Relaxed surfaces of Li2ThGe2 (I4/mmm)

Miller indices refer to the conventional cell with roughly a = 4.1 Å, c = 11.8 Å. A slab's termination, or an adsorbate's site, needn't be the most stable one. Unless it was free, the lattice is the bulk crystal's, which may come from another functional.

A (001) slab (4 Ge, 4 Li and 2 Th atoms), relaxed in RPBE with the first 6 atoms held:
10
Lattice="4.1883 0 0 0 4.1883 0 0 0 25.4438" pbc="T T F"
Ge 0 0 6.593
Th 2.094 2.094 7.652
Ge 0 0 9.094
Li 2.094 0 10.679
Li 0 2.094 10.679
Ge 2.094 2.094 12.264
Th 0 0 13.532
Ge 2.094 2.094 14.806
Li 2.094 0 16.297
Li 0 2.094 16.297

A (001) slab with N added as an adsorbate (8 Ge, 8 Li, 1 N and 4 Th atoms), relaxed in RPBE with the first 12 atoms held:
21
Lattice="4.1883 4.1883 0 -4.1883 4.1883 0 0 0 25.4438" pbc="T T F"
Ge 0 0 6.593
Ge 0 4.188 6.593
Th -2.094 2.094 7.652
Th 2.094 2.094 7.652
Ge 0 0 9.094
Ge 0 4.188 9.094
Li 0 2.094 10.679
Li -2.094 4.188 10.679
Li 2.094 4.188 10.679
Li 0 6.282 10.679
Ge -2.094 2.094 12.264
Ge 2.094 2.094 12.264
Th 0 4.188 13.622
Th 0 0 13.844
Ge -2.093 6.281 14.765
Ge 2.093 6.281 14.765
N 0 8.374 16.045
Li 0 1.901 16.354
Li -2.285 4.187 16.355
Li 2.285 4.187 16.355
Li 0 6.472 16.356
